Relaxed structures from a DFT study of one NO molecule in hydrogenated amorphous silicon carbonitride (SiCN:H) with 21% H (modelled as Si46N32C26H28)

They can include metastable forms, forms that only their symmetry keeps from distorting, and reference structures, such as a clean host or a free molecule. Many lattices were held, and may come from another functional. Learned potentials proposed many of the starting structures, and made any amorphous part.

A cell of the film with one added NO (26 C, 28 H, 33 N, 1 O and 46 Si atoms, net moment 1 μB), relaxed in r2SCAN+rVV10:
134
Lattice="11.2932 -0.0652 0.0186 -0.0687 11.1147 0.2766 0.0202 0.2723 11.0325" pbc="T T T"
N 8.822 1.582 0.201
C 5.489 1.442 0.42
N 8.251 5.846 0.428
Si 1.47 2.765 0.488
N 2.67 10.993 0.534
Si 6.927 9.16 0.63
C 5.242 9.834 0.733
Si 9.902 2.874 0.798
C 4.565 4.489 0.834
Si 2.943 5.462 0.906
N 11.079 10.877 0.896
H 10.832 7.321 0.994
N 11.209 6.4 1.21
Si 4.329 8.243 1.165
H 9.189 8.965 1.28
C 8.527 9.849 1.312
C 5.997 7.342 1.411
N 0.104 2.337 1.503
Si 4.576 2.737 1.497
C 2.82 2.256 1.583
Si 5.728 0.125 1.768
Si 2.794 0.459 1.928
Si 5.644 5.393 1.931
H 10.598 4.292 2.125
Si 8.378 5.373 2.111
Si 0.019 0.687 2.163
C 9.59 3.942 2.283
N 6.999 4.395 2.322
H 2.494 2.753 2.506
N 7.054 0.365 2.683
N 3.521 8.333 2.718
C 2.263 5.758 2.821
Si 0.4 6.248 2.818
N 1.44 0.121 2.932
Si 8.437 10.72 3.024
N 8.056 6.858 3.076
C 4.203 11.127 3.133
C 5.067 2.754 3.327
Si 6.33 7.348 3.281
C 9.93 0.748 3.354
H 11.212 4.931 3.383
C 5.041 5.993 3.506
Si 6.847 3.255 3.636
Si 9.793 2.638 3.657
Si 3.481 6.884 3.67
H 1.774 3.204 3.935
Si 4.123 9.475 3.853
C 10.754 7.319 4.07
H 11.204 8.321 4.146
N 5.79 8.818 4.113
Si 4.606 1.172 4.273
N 8.217 2.57 4.305
Si 2.195 4.566 4.304
Si 4.835 4.348 4.35
Si 8.886 7.628 4.376
C 8.579 9.569 4.596
Si 1.787 11.042 4.915
N 6.34 4.169 4.981
N 2.861 9.659 5.085
Si 6.764 9.806 5.197
C 3.009 1.244 5.299
Si 9.705 10.986 5.349
C 5.913 0.311 5.354
H 2.593 2.238 5.426
N 10.516 3.041 5.356
N 3.561 4.464 5.447
N 1.081 5.208 5.355
N 3.466 7.149 5.459
H 6.72 1.021 5.556
Si 0.068 6.586 5.601
N 7.908 6.795 5.651
Si 8.862 2.654 5.902
H 0.271 0.975 5.987
Si 7.056 5.252 5.979
C 0.205 11.023 5.965
H 3.253 0.893 6.316
H 7.575 7.502 6.315
Si 2.627 8.434 6.278
N 8.923 0.902 6.394
Si 0.265 4.122 6.402
H 6.739 9.152 6.542
N 8.187 4.097 6.572
Si 3.895 5.843 6.555
C 0.899 7.893 6.573
H 5.38 11.226 6.612
H 0.158 8.674 6.726
H 0.37 10.498 6.913
N 5.68 5.743 7.019
C 10.692 5.549 7.111
O 9.24 8.734 7.502
Si 9.244 4.698 7.727
N 1.176 3.615 7.944
Si 0.81 6.599 7.885
H 6.816 7.839 8.02
Si 8.876 1.093 8.129
C 2.689 6.028 8.082
C 3.203 8.847 8.08
H 4.304 8.889 8.171
C 9.67 2.807 8.324
Si 6.594 6.424 8.317
H 2.858 9.868 8.303
H 4.547 3.377 8.357
N 9.537 8.018 8.384
H 6.488 0.981 8.536
N 8.204 5.707 8.677
N 7.344 1.236 9.025
Si 2.507 4.434 8.965
H 4.322 0.391 9.147
H 9.041 2.929 9.209
Si 11.288 3.054 9.152
N 4.174 3.811 9.206
H 10.444 10.625 9.196
Si 2.608 7.523 9.346
N 9.609 11.113 9.51
C 0.719 7.219 9.589
H 1.057 10.65 9.606
H 8.168 8.791 9.692
H 0.095 8.103 9.751
N 5.896 6.211 9.853
N 1.059 2.095 10.093
Si 5.413 4.559 10.224
Si 8.441 4.944 10.22
N 7.037 3.818 10.309
N 7.358 8.572 10.259
C 10.301 4.361 10.401
Si 1.208 0.416 10.519
Si 4.409 0.355 10.632
Si 7.17 2.111 10.552
H 4.368 6.998 10.566
C 1.792 4.751 10.82
Si 0.256 5.82 10.767
Si 6.947 7.082 10.949
Si 9.557 0.232 10.977
C 3.431 7.378 11.024

A cell of the film with one added NO (26 C, 28 H, 33 N, 1 O and 46 Si atoms, net moment 1 μB), relaxed in r2SCAN+rVV10:
134
Lattice="11.2932 -0.0652 0.0186 -0.0687 11.1147 0.2766 0.0202 0.2723 11.0325" pbc="T T T"
N 8.823 1.569 0.213
C 5.489 1.43 0.429
N 8.253 5.83 0.43
Si 1.471 2.762 0.492
N 2.675 10.986 0.539
Si 6.93 9.142 0.635
C 5.247 9.827 0.733
Si 9.905 2.865 0.803
C 4.562 4.484 0.837
Si 2.94 5.458 0.908
N 11.084 10.869 0.899
H 10.85 7.324 0.992
N 11.211 6.397 1.211
Si 4.331 8.237 1.163
H 9.193 8.953 1.286
C 8.531 9.836 1.321
C 6.005 7.341 1.406
N 0.107 2.329 1.509
Si 4.578 2.731 1.502
C 2.823 2.251 1.587
Si 5.731 0.112 1.772
Si 2.799 0.455 1.931
Si 5.647 5.387 1.93
H 10.601 4.286 2.124
Si 8.38 5.364 2.112
Si 0.023 0.679 2.17
C 9.594 3.935 2.285
N 7 4.389 2.322
H 2.496 2.747 2.51
N 7.058 0.349 2.689
N 3.524 8.327 2.718
C 2.263 5.755 2.823
Si 0.401 6.244 2.819
N 1.446 0.115 2.935
Si 8.445 10.713 3.034
N 8.056 6.85 3.079
C 4.207 11.12 3.138
C 5.071 2.748 3.331
Si 6.331 7.342 3.28
C 9.935 0.736 3.362
H 11.212 4.928 3.385
C 5.042 5.989 3.504
Si 6.85 3.252 3.635
Si 9.799 2.63 3.654
Si 3.482 6.879 3.671
H 1.778 3.202 3.941
Si 4.123 9.468 3.855
C 10.753 7.315 4.068
H 11.201 8.317 4.146
N 5.792 8.81 4.112
Si 4.613 1.166 4.277
N 8.22 2.564 4.296
Si 2.197 4.564 4.309
Si 4.838 4.344 4.352
Si 8.886 7.617 4.379
C 8.579 9.558 4.622
Si 1.794 11.04 4.918
N 6.345 4.167 4.979
N 2.864 9.655 5.088
Si 6.759 9.793 5.206
C 3.018 1.24 5.302
N 10.52 3.039 5.35
C 5.92 0.305 5.359
H 2.603 2.235 5.429
N 3.565 4.463 5.45
N 1.084 5.208 5.358
Si 9.711 10.983 5.373
N 3.469 7.146 5.462
H 6.733 1.011 5.551
Si 0.064 6.583 5.601
N 7.916 6.79 5.657
Si 8.864 2.655 5.891
H 0.285 0.985 5.983
Si 7.061 5.245 5.982
C 0.217 11.031 5.969
H 3.26 0.889 6.319
H 7.588 7.489 6.331
Si 2.624 8.429 6.28
N 8.925 0.918 6.394
Si 0.264 4.119 6.4
H 6.715 9.131 6.547
N 8.195 4.091 6.566
Si 3.901 5.84 6.56
C 0.899 7.887 6.573
H 5.391 11.229 6.62
H 0.163 8.668 6.756
H 0.385 10.509 6.918
N 5.685 5.736 7.021
C 10.688 5.543 7.107
N 9.139 9.286 7.595
Si 9.241 4.69 7.732
N 1.175 3.613 7.947
Si 0.812 6.582 7.877
H 6.832 7.816 8.027
O 9.459 8.225 7.983
Si 8.879 1.099 8.13
C 2.688 6.025 8.087
C 3.191 8.846 8.084
H 4.291 8.884 8.184
C 9.671 2.803 8.334
Si 6.611 6.401 8.324
H 2.848 9.87 8.3
H 4.544 3.369 8.361
H 6.495 0.974 8.543
N 8.196 5.665 8.689
N 7.351 1.216 9.037
Si 2.508 4.43 8.969
H 4.324 0.386 9.151
H 9.047 2.923 9.222
Si 11.289 3.051 9.158
N 4.172 3.802 9.211
H 10.511 10.712 9.211
Si 2.585 7.526 9.349
N 9.622 11.111 9.509
C 0.686 7.207 9.574
H 8.076 8.828 9.597
H 1.061 10.647 9.611
H 0.026 8.075 9.693
N 5.896 6.198 9.855
N 1.062 2.089 10.098
Si 5.413 4.547 10.23
Si 8.436 4.921 10.224
N 7.031 3.799 10.33
N 7.373 8.556 10.267
C 10.302 4.348 10.41
Si 1.215 0.412 10.526
Si 4.414 0.347 10.636
Si 7.171 2.097 10.564
H 4.356 6.994 10.555
C 1.79 4.747 10.822
Si 0.248 5.813 10.767
Si 6.955 7.066 10.943
Si 9.559 0.222 10.987
C 3.424 7.375 11.023

A cell of the film with one added NO (26 C, 28 H, 33 N, 1 O and 46 Si atoms, net moment 1 μB), relaxed in r2SCAN+rVV10:
134
Lattice="11.2932 -0.0652 0.0186 -0.0687 11.1147 0.2766 0.0202 0.2723 11.0325" pbc="T T T"
N 8.827 1.577 0.206
C 5.48 1.437 0.422
N 8.243 5.82 0.431
Si 1.464 2.773 0.487
N 2.668 10.996 0.521
Si 6.938 9.138 0.631
C 5.252 9.829 0.713
Si 9.901 2.869 0.806
C 4.559 4.498 0.851
Si 2.932 5.469 0.914
N 11.078 10.877 0.883
H 10.811 7.33 1.004
N 11.181 6.406 1.216
Si 4.333 8.241 1.157
H 9.202 8.961 1.279
C 8.534 9.84 1.311
C 6.007 7.344 1.403
N 0.105 2.335 1.504
Si 4.574 2.739 1.506
C 2.818 2.257 1.581
Si 5.73 0.117 1.758
Si 2.793 0.457 1.916
Si 5.646 5.389 1.941
H 10.599 4.283 2.14
Si 8.381 5.361 2.116
Si 0.018 0.685 2.153
C 9.591 3.933 2.293
N 6.998 4.389 2.334
H 2.486 2.746 2.508
N 7.062 0.367 2.659
N 3.529 8.331 2.712
C 2.259 5.767 2.822
Si 0.396 6.256 2.818
N 1.438 0.107 2.913
Si 8.443 10.723 3.019
N 8.06 6.848 3.079
C 4.203 11.119 3.117
C 5.071 2.749 3.34
Si 6.335 7.342 3.278
C 9.934 0.747 3.35
H 11.206 4.942 3.387
C 5.042 5.996 3.512
Si 9.791 2.631 3.668
Si 6.851 3.251 3.651
Si 3.479 6.888 3.673
Si 4.127 9.473 3.848
H 1.774 3.212 3.942
C 10.76 7.332 4.064
H 11.212 8.332 4.141
N 5.794 8.804 4.106
Si 4.609 1.153 4.264
N 8.215 2.555 4.32
Si 2.192 4.574 4.309
Si 4.836 4.349 4.357
Si 8.895 7.64 4.365
C 8.587 9.568 4.593
Si 1.783 11.038 4.894
N 6.346 4.185 4.99
N 2.858 9.657 5.072
Si 6.774 9.778 5.189
C 5.913 0.255 5.318
C 3.006 1.227 5.277
Si 9.711 10.988 5.345
H 2.61 2.227 5.426
N 10.531 3.031 5.36
N 1.078 5.222 5.358
N 3.559 4.474 5.451
N 3.449 7.155 5.466
H 6.713 0.96 5.559
Si 0.062 6.601 5.601
N 7.92 6.845 5.649
Si 8.872 2.671 5.918
H 0.278 0.976 5.967
Si 7.075 5.297 5.956
C 0.21 11.022 5.952
H 3.244 0.855 6.285
H 7.635 7.54 6.347
Si 2.61 8.448 6.278
N 8.938 0.896 6.392
Si 0.26 4.134 6.402
N 8.265 4.188 6.484
H 6.772 9.149 6.547
Si 3.894 5.853 6.563
C 0.879 7.91 6.583
H 5.364 11.15 6.561
H 0.113 8.664 6.786
H 0.383 10.501 6.9
N 5.687 5.771 7.006
C 10.699 5.572 7.113
O 5.086 2.216 7.193
N 6.199 2.583 7.308
Si 9.244 4.743 7.713
Si 0.815 6.598 7.879
N 1.151 3.634 7.957
H 6.851 7.832 8.031
Si 8.891 1.079 8.121
C 2.678 6.045 8.094
C 3.181 8.864 8.084
H 4.282 8.892 8.181
C 9.634 2.812 8.308
Si 6.604 6.417 8.319
H 2.848 9.891 8.299
H 4.41 3.26 8.489
N 8.196 5.687 8.688
H 6.614 0.56 8.766
N 7.356 1.2 9.047
Si 2.475 4.46 8.995
H 4.33 0.39 9.143
H 8.976 2.956 9.169
Si 11.257 3.06 9.155
H 10.453 10.598 9.19
N 4.11 3.834 9.275
Si 2.572 7.547 9.354
N 9.608 11.079 9.494
C 0.667 7.224 9.576
H 8.153 8.794 9.634
H 1.058 10.665 9.59
H -0.001 8.089 9.678
N 5.891 6.203 9.851
N 1.044 2.105 10.09
Si 5.393 4.556 10.235
Si 8.425 4.92 10.218
N 7.019 3.797 10.314
N 7.397 8.55 10.261
C 10.284 4.35 10.404
Si 1.205 0.425 10.507
H 4.345 6.998 10.548
Si 4.405 0.354 10.628
Si 7.166 2.1 10.574
C 1.764 4.77 10.839
Si 0.225 5.829 10.772
Si 6.953 7.063 10.942
Si 9.556 0.224 10.969
C 3.418 7.384 11.022

A cell of the film with one added NO (26 C, 28 H, 33 N, 1 O and 46 Si atoms, net moment 1 μB), relaxed in r2SCAN+rVV10:
134
Lattice="11.2932 -0.0652 0.0186 -0.0687 11.1147 0.2766 0.0202 0.2723 11.0325" pbc="T T T"
N 8.843 1.568 0.229
C 5.484 1.435 0.44
N 8.239 5.812 0.437
Si 1.464 2.766 0.49
N 2.676 10.997 0.54
Si 6.943 9.156 0.607
C 5.252 9.828 0.718
Si 9.905 2.865 0.82
C 4.554 4.483 0.838
Si 2.93 5.462 0.904
N 11.09 10.873 0.91
H 10.785 7.309 0.988
N 11.173 6.393 1.204
Si 4.329 8.241 1.153
H 9.197 8.951 1.291
C 8.537 9.835 1.317
C 6 7.339 1.393
N 0.109 2.339 1.515
Si 4.576 2.732 1.513
C 2.819 2.258 1.587
Si 5.727 0.111 1.771
Si 2.796 0.461 1.934
Si 5.639 5.387 1.921
Si 8.37 5.353 2.121
Si 0.02 0.692 2.173
H 10.586 4.271 2.175
C 9.574 3.921 2.309
N 6.986 4.38 2.328
H 2.486 2.754 2.509
N 7.06 0.363 2.672
N 3.518 8.337 2.707
C 2.246 5.766 2.811
Si 0.387 6.253 2.805
N 1.441 0.125 2.937
Si 8.44 10.716 3.027
N 8.043 6.837 3.091
C 4.204 11.121 3.136
Si 6.321 7.343 3.261
C 9.927 0.744 3.366
C 5.066 2.748 3.352
H 11.203 4.939 3.381
C 5.024 6 3.485
Si 9.762 2.622 3.69
Si 6.843 3.25 3.651
Si 3.463 6.89 3.661
H 1.765 3.208 3.938
Si 4.118 9.471 3.853
C 10.752 7.325 4.054
H 11.208 8.324 4.135
N 5.786 8.797 4.106
Si 4.616 1.155 4.288
Si 4.821 4.364 4.335
Si 2.174 4.576 4.296
N 8.189 2.544 4.351
Si 8.89 7.636 4.365
C 8.581 9.559 4.602
Si 1.783 11.046 4.916
N 6.343 4.239 4.958
N 2.85 9.659 5.08
Si 6.765 9.758 5.2
C 5.93 0.255 5.329
C 3.016 1.23 5.308
H 2.628 2.236 5.448
N 10.505 3.025 5.375
N 3.544 4.499 5.422
N 1.059 5.208 5.353
Si 9.704 10.977 5.361
H 6.758 0.945 5.495
N 3.438 7.16 5.455
Si 0.045 6.589 5.594
N 7.952 6.837 5.669
H 0.268 0.971 5.994
Si 8.859 2.647 5.954
Si 7.072 5.316 5.961
C 0.207 11.019 5.97
H 3.258 0.863 6.319
Si 2.594 8.444 6.276
N 8.926 0.874 6.419
Si 0.247 4.123 6.405
H 7.706 7.523 6.39
N 8.199 4.149 6.528
Si 3.883 5.858 6.55
C 0.863 7.897 6.577
H 6.753 9.121 6.552
H 5.423 11.198 6.603
N 5.306 2.698 6.662
H 0.097 8.649 6.788
H 0.379 10.491 6.915
N 5.681 5.779 7.004
C 10.677 5.556 7.106
O 6.242 2.558 7.36
Si 9.226 4.724 7.721
Si 0.802 6.582 7.872
N 1.141 3.622 7.957
H 6.852 7.827 8.036
C 2.67 6.031 8.082
C 3.166 8.854 8.08
Si 8.893 1.039 8.16
H 4.267 8.885 8.174
C 9.627 2.795 8.306
Si 6.599 6.415 8.325
H 2.831 9.879 8.301
H 4.465 3.395 8.366
H 6.556 0.751 8.703
N 8.193 5.684 8.697
Si 2.478 4.443 8.983
H 4.326 0.405 9.152
N 7.405 1.069 9.164
H 8.956 2.949 9.156
Si 11.25 3.046 9.16
N 4.13 3.816 9.235
H 10.555 10.661 9.219
Si 2.563 7.534 9.347
N 9.669 11.068 9.511
C 0.66 7.209 9.568
H 8.145 8.794 9.614
H 1.077 10.645 9.621
H -0.011 8.071 9.671
N 5.892 6.192 9.856
N 1.041 2.092 10.096
Si 5.399 4.537 10.228
Si 8.422 4.909 10.225
N 7.024 3.775 10.313
N 7.403 8.544 10.256
C 10.281 4.338 10.408
Si 1.213 0.416 10.53
H 4.342 6.994 10.542
Si 4.412 0.359 10.637
Si 7.183 2.073 10.599
C 1.769 4.757 10.827
Si 0.224 5.813 10.763
Si 6.956 7.062 10.942
C 3.414 7.378 11.015
Si 9.503 11.329 11.258

A cell of the film with one added NO (26 C, 28 H, 33 N, 1 O and 46 Si atoms, net moment 1 μB), relaxed in r2SCAN+rVV10:
134
Lattice="11.2932 -0.0652 0.0186 -0.0687 11.1147 0.2766 0.0202 0.2723 11.0325" pbc="T T T"
N 8.803 1.54 0.211
C 5.471 1.399 0.421
N 8.234 5.804 0.44
Si 1.435 2.745 0.536
N 2.663 10.966 0.502
Si 6.924 9.114 0.618
C 5.242 9.784 0.73
Si 9.873 2.832 0.824
C 4.537 4.456 0.841
Si 2.918 5.437 0.927
N 11.054 10.847 0.902
H 10.817 7.302 1.013
N 11.18 6.375 1.227
Si 4.319 8.203 1.164
H 9.181 8.923 1.281
C 8.514 9.802 1.318
C 5.985 7.299 1.407
Si 4.558 2.698 1.497
C 2.801 2.215 1.6
N 0.074 2.309 1.558
Si 5.72 0.072 1.753
Si 2.782 0.411 1.903
Si 5.623 5.355 1.935
H 10.571 4.256 2.141
Si 8.355 5.337 2.123
Si 11.288 0.574 2.186
C 9.563 3.909 2.302
N 6.978 4.359 2.323
H 2.489 2.683 2.543
N 7.038 0.322 2.678
N 3.51 8.289 2.716
C 2.239 5.726 2.836
Si 0.378 6.216 2.832
Si 8.416 10.673 3.029
N 8.029 6.815 3.095
C 4.192 11.07 3.103
N 1.355 11.162 3.17
C 5.061 2.718 3.322
Si 6.307 7.309 3.283
C 9.905 0.7 3.358
H 11.189 4.898 3.395
C 5.017 5.956 3.51
Si 6.834 3.221 3.638
Si 9.775 2.59 3.658
Si 3.459 6.848 3.68
Si 4.11 9.432 3.849
H 1.743 3.176 3.952
C 10.733 7.287 4.078
N 5.769 8.77 4.125
Si 4.606 1.122 4.223
H 11.182 8.289 4.157
N 8.198 2.526 4.311
Si 2.173 4.533 4.321
Si 4.817 4.308 4.355
Si 8.865 7.587 4.388
C 8.551 9.518 4.613
Si 1.771 10.984 4.869
N 6.329 4.146 4.976
N 2.842 9.607 5.074
C 3.01 1.185 5.203
Si 6.74 9.754 5.215
C 5.898 0.272 5.333
Si 9.679 10.931 5.343
H 2.612 2.176 5.389
N 10.497 2.998 5.363
N 1.061 5.18 5.374
H 6.71 0.98 5.518
N 3.545 4.425 5.459
N 3.431 7.107 5.476
Si 0.036 6.557 5.612
N 7.925 6.754 5.676
H 0.23 0.916 5.862
Si 8.841 2.609 5.909
C 0.182 10.951 5.898
Si 7.045 5.215 5.988
H 3.31 0.802 6.181
Si 2.591 8.402 6.285
N 8.915 0.856 6.4
Si 0.222 4.091 6.397
H 7.688 7.431 6.409
N 8.164 4.049 6.582
Si 3.879 5.806 6.57
C 0.86 7.857 6.597
H 6.722 9.121 6.569
H 5.362 11.214 6.596
H 0.104 8.615 6.822
H 0.356 10.488 6.876
N 5.667 5.709 7.028
C 10.66 5.51 7.117
N 1.481 1.488 7.586
Si 9.213 4.659 7.739
Si 0.793 6.537 7.888
N 1.13 3.624 8.003
H 6.836 7.791 8.022
Si 8.862 1.049 8.136
O 2.501 1.14 8.076
C 2.667 5.998 8.106
C 3.16 8.821 8.089
H 4.262 8.849 8.187
C 9.642 2.769 8.34
Si 6.593 6.379 8.329
H 2.83 9.846 8.306
H 4.494 3.325 8.383
H 6.474 0.92 8.556
N 8.187 5.654 8.697
N 7.33 1.193 9.034
Si 2.49 4.43 9.025
H 4.431 0.283 9.145
H 8.975 2.907 9.194
Si 11.227 3.037 9.213
N 4.141 3.775 9.232
H 10.452 10.619 9.206
Si 2.552 7.511 9.358
N 9.579 11.05 9.508
C 0.647 7.177 9.579
H 8.128 8.77 9.624
H 0.977 10.603 9.643
H -0.027 8.038 9.671
N 5.877 6.174 9.858
N 0.991 2.09 10.159
Si 5.393 4.523 10.237
Si 8.414 4.898 10.234
N 7.01 3.775 10.33
N 7.379 8.518 10.256
C 10.269 4.324 10.43
Si 1.182 0.394 10.524
Si 4.414 0.304 10.62
Si 7.149 2.069 10.56
H 4.325 6.963 10.553
Si 0.216 5.794 10.785
C 1.759 4.731 10.855
Si 6.939 7.037 10.948
C 3.398 7.349 11.028
Si 9.468 11.304 11.256

A cell of the film with one added NO (26 C, 28 H, 33 N, 1 O and 46 Si atoms, net moment 1 μB), relaxed in r2SCAN+rVV10:
134
Lattice="11.2932 -0.0652 0.0186 -0.0687 11.1147 0.2766 0.0202 0.2723 11.0325" pbc="T T T"
N 8.856 1.594 0.219
C 5.523 1.454 0.431
N 8.294 5.852 0.441
Si 1.506 2.779 0.497
N 2.706 11.006 0.545
Si 6.969 9.163 0.648
C 5.283 9.846 0.734
Si 9.939 2.886 0.812
C 4.6 4.505 0.841
Si 2.978 5.476 0.913
N 11.116 10.889 0.915
H 10.896 7.344 0.995
N 11.251 6.416 1.215
Si 4.365 8.256 1.166
H 9.232 8.977 1.31
C 8.567 9.857 1.339
C 6.038 7.359 1.409
N 0.141 2.349 1.517
Si 4.612 2.752 1.506
C 2.857 2.272 1.593
Si 5.763 0.136 1.773
Si 2.83 0.476 1.937
Si 5.683 5.405 1.935
H 10.637 4.305 2.137
Si 8.417 5.383 2.123
Si 0.057 0.701 2.179
C 9.629 3.954 2.297
N 7.036 4.407 2.328
H 2.53 2.769 2.515
N 7.093 0.386 2.684
N 3.553 8.346 2.719
C 2.301 5.772 2.83
Si 0.439 6.265 2.824
N 1.479 0.138 2.947
Si 8.474 10.741 3.044
N 8.089 6.871 3.085
C 4.24 11.142 3.139
C 5.105 2.77 3.337
Si 6.365 7.364 3.281
C 9.968 0.758 3.374
H 11.247 4.951 3.392
C 5.078 6.01 3.507
Si 6.886 3.271 3.644
Si 9.832 2.653 3.671
Si 3.519 6.899 3.675
H 1.82 3.217 3.949
Si 4.154 9.489 3.852
C 10.79 7.338 4.073
H 11.24 8.34 4.15
N 5.823 8.837 4.096
Si 4.644 1.187 4.28
N 8.255 2.586 4.315
Si 2.236 4.58 4.316
Si 4.875 4.366 4.357
Si 8.921 7.635 4.386
C 8.601 9.58 4.64
Si 1.825 11.057 4.929
N 6.383 4.194 4.984
N 2.901 9.673 5.091
Si 6.773 9.802 5.218
C 3.05 1.256 5.312
C 5.957 0.332 5.354
H 2.635 2.25 5.444
N 10.555 3.058 5.363
N 1.12 5.223 5.363
Si 9.737 11.009 5.38
H 6.779 1.034 5.516
N 3.604 4.482 5.458
N 3.514 7.165 5.466
Si 0.104 6.6 5.603
N 7.964 6.804 5.66
Si 8.9 2.677 5.914
H 0.312 0.993 6.001
Si 7.099 5.269 5.988
C 0.244 11.04 5.983
H 5.513 0.162 6.35
H 3.299 0.903 6.327
Si 2.671 8.447 6.285
N 8.958 0.931 6.407
Si 0.301 4.139 6.41
H 7.727 7.488 6.387
H 6.667 9.128 6.54
N 8.224 4.113 6.585
Si 3.941 5.861 6.566
C 0.945 7.902 6.573
H 0.221 8.695 6.734
H 0.413 10.521 6.935
N 5.727 5.762 7.031
C 10.727 5.567 7.111
N 8.954 9.062 7.416
Si 9.281 4.719 7.739
Si 0.852 6.602 7.883
N 1.211 3.633 7.956
H 6.885 7.846 8.032
Si 8.912 1.114 8.144
C 2.728 6.044 8.09
O 9.734 8.484 8.079
C 3.232 8.864 8.091
H 4.332 8.908 8.193
C 9.709 2.825 8.334
Si 6.653 6.431 8.332
H 2.883 9.886 8.307
H 4.587 3.401 8.361
H 6.52 1.034 8.533
N 8.247 5.709 8.698
N 7.377 1.256 9.034
Si 2.546 4.45 8.974
Si 0.031 3.132 9.146
H 4.353 0.409 9.155
H 9.074 2.953 9.214
N 4.214 3.828 9.213
H 10.436 10.591 9.212
Si 2.627 7.542 9.354
N 9.644 11.141 9.534
C 0.733 7.222 9.583
H 1.087 10.657 9.622
H 0.08 8.091 9.708
H 8.242 8.825 9.723
N 5.939 6.229 9.863
N 1.094 2.106 10.105
Si 5.452 4.575 10.233
Si 8.478 4.948 10.231
N 7.07 3.829 10.331
N 7.436 8.58 10.28
C 10.339 4.368 10.417
Si 1.241 0.426 10.53
Si 4.444 0.369 10.639
Si 7.204 2.125 10.565
H 4.396 7.012 10.563
C 1.829 4.763 10.828
Si 0.29 5.83 10.772
Si 9.594 0.247 10.998
Si 6.998 7.089 10.956
C 3.462 7.392 11.028

A cell of the film with one added NO (26 C, 28 H, 33 N, 1 O and 46 Si atoms, net moment 1 μB), relaxed in r2SCAN+rVV10:
134
Lattice="11.2786 -0.0256 -0.1867 -0.0251 11.1966 0.0234 -0.1869 0.023 10.8884" pbc="T T T"
N 6.582 1.08 0.233
Si 4.716 0.806 0.317
Si 3.676 5.942 0.288
C 0.526 0.447 0.434
Si 1.682 1.901 0.493
Si 0.57 4.61 0.538
Si 7.108 5.461 0.512
H 2.505 8.129 0.496
C 3.548 7.84 0.683
H 1.066 10.717 0.663
N 11.145 8.063 0.759
Si 9.141 2.977 0.935
N 7.714 3.922 1.025
H 5.129 4.228 1.005
N 7.679 9.965 1.036
C 2.258 5.074 1.127
C 5.282 5.323 1.128
Si 6.996 8.338 1.061
N 10.492 4.041 1.399
N 7.826 6.84 1.453
Si 10.572 0.405 1.666
H 4.567 0.836 1.785
H 7.119 3.578 1.776
H 10.199 10.166 1.815
Si 7.466 0.249 1.875
O 0.512 7.789 1.874
C 8.932 1.384 1.975
C 2.311 1.973 2.34
H 3.299 2.442 2.308
N 5.816 8.519 2.293
Si 4.104 8.274 2.407
H 2.518 0.891 2.455
Si 2.504 4.679 2.798
Si 10.5 4.56 3.038
Si 5.212 5.489 3.005
Si 8.136 6.424 3.14
N 9.859 6.118 3.433
H 9.438 8.991 3.361
N 3.422 9.619 3.387
C -0.051 1.033 3.466
N 6.953 5.126 3.52
N 4.157 6.911 3.463
Si 9.581 1.799 3.702
N 3.988 4.386 3.674
C 6.736 10.822 3.698
Si 1.192 2.34 3.83
C 1.006 4.266 3.753
Si 6.591 8.867 3.811
N 9.359 3.523 3.887
C 10.045 9.008 4.277
Si 4.788 10.457 4.306
H 7.148 2.732 4.523
C 7.632 7.525 4.53
Si 10.763 10.758 4.531
Si 7.823 4.032 4.626
Si 10.601 7.22 4.608
Si 2.568 9.662 5.019
H 5.603 3.032 5.12
Si 4.323 7.439 5.122
C 5.396 8.933 5.145
C 9.415 0.735 5.219
N 0.918 6.876 5.201
Si 1.187 5.18 5.346
Si 7.696 0.054 5.388
H 5.919 1.248 5.396
H 10.559 3.788 5.407
Si 4.181 4.657 5.435
C 3.68 0.021 5.483
N 1.445 2.203 5.596
Si 8.819 8.418 5.641
N 5.179 6.033 5.688
C 0.981 10.45 5.66
H 4.179 2.427 5.827
Si 2.061 0.689 6.031
C 4.978 3.166 6.01
Si 6.835 6.398 6.005
N 6.599 1.122 6.145
C 11.12 4.406 6.121
C 2.976 8.189 6.133
N 2.712 5.041 6.17
N 9.807 7.058 6.232
C 7.902 4.889 6.385
C 7.911 9.77 6.55
Si 6.231 9.046 6.739
Si 1.451 7.477 6.824
Si 9.733 5.359 6.863
H 3.579 8.618 6.946
Si 9.801 1.032 7.034
Si 0.778 3.023 7.021
Si 5.91 2.228 7.303
Si 3.989 11.082 7.317
N 6.672 7.484 7.367
Si 0.647 10.291 7.538
H 8.494 1.345 7.585
N 5.1 9.855 7.701
N 10.867 2.148 7.759
N 0.69 8.634 7.844
N 10.272 10.725 7.8
C 2.172 0.243 7.882
Si 2.629 5.019 7.961
N 1.387 6.198 7.999
C 4.626 1.357 8.213
C 2.127 3.301 8.24
Si 8.702 10.032 8.222
Si 7.828 4.364 8.324
H -0.117 8.271 8.352
N 7.009 2.806 8.531
N 9.572 4.483 8.47
H 5.398 10.034 8.647
Si 2.932 1.73 8.797
H 4.416 6.401 8.896
H 1.117 6.56 8.91
H 5.144 0.843 9.021
Si 7.259 7.483 9.002
N 8.76 8.448 8.964
H 3.551 8.571 9.083
Si 10.337 3.03 9.179
H 1.565 3.467 9.178
H 6.075 5.654 9.245
C 3.843 5.546 9.288
N 7.659 11.094 9.253
H 4.543 4.702 9.396
C 7.144 5.678 9.511
Si 7.551 1.597 9.729
H 9.261 8.432 9.858
N 9.076 2.351 10.194
C 6.2 8.412 10.201
H -0.136 0.346 10.341
Si 4.361 8.781 10.299
N 0.459 3.163 10.5
Si 6.583 10.352 10.463
N 3.063 1.646 10.561
H -0.16 5.746 10.593
N 4.774 10.46 10.592
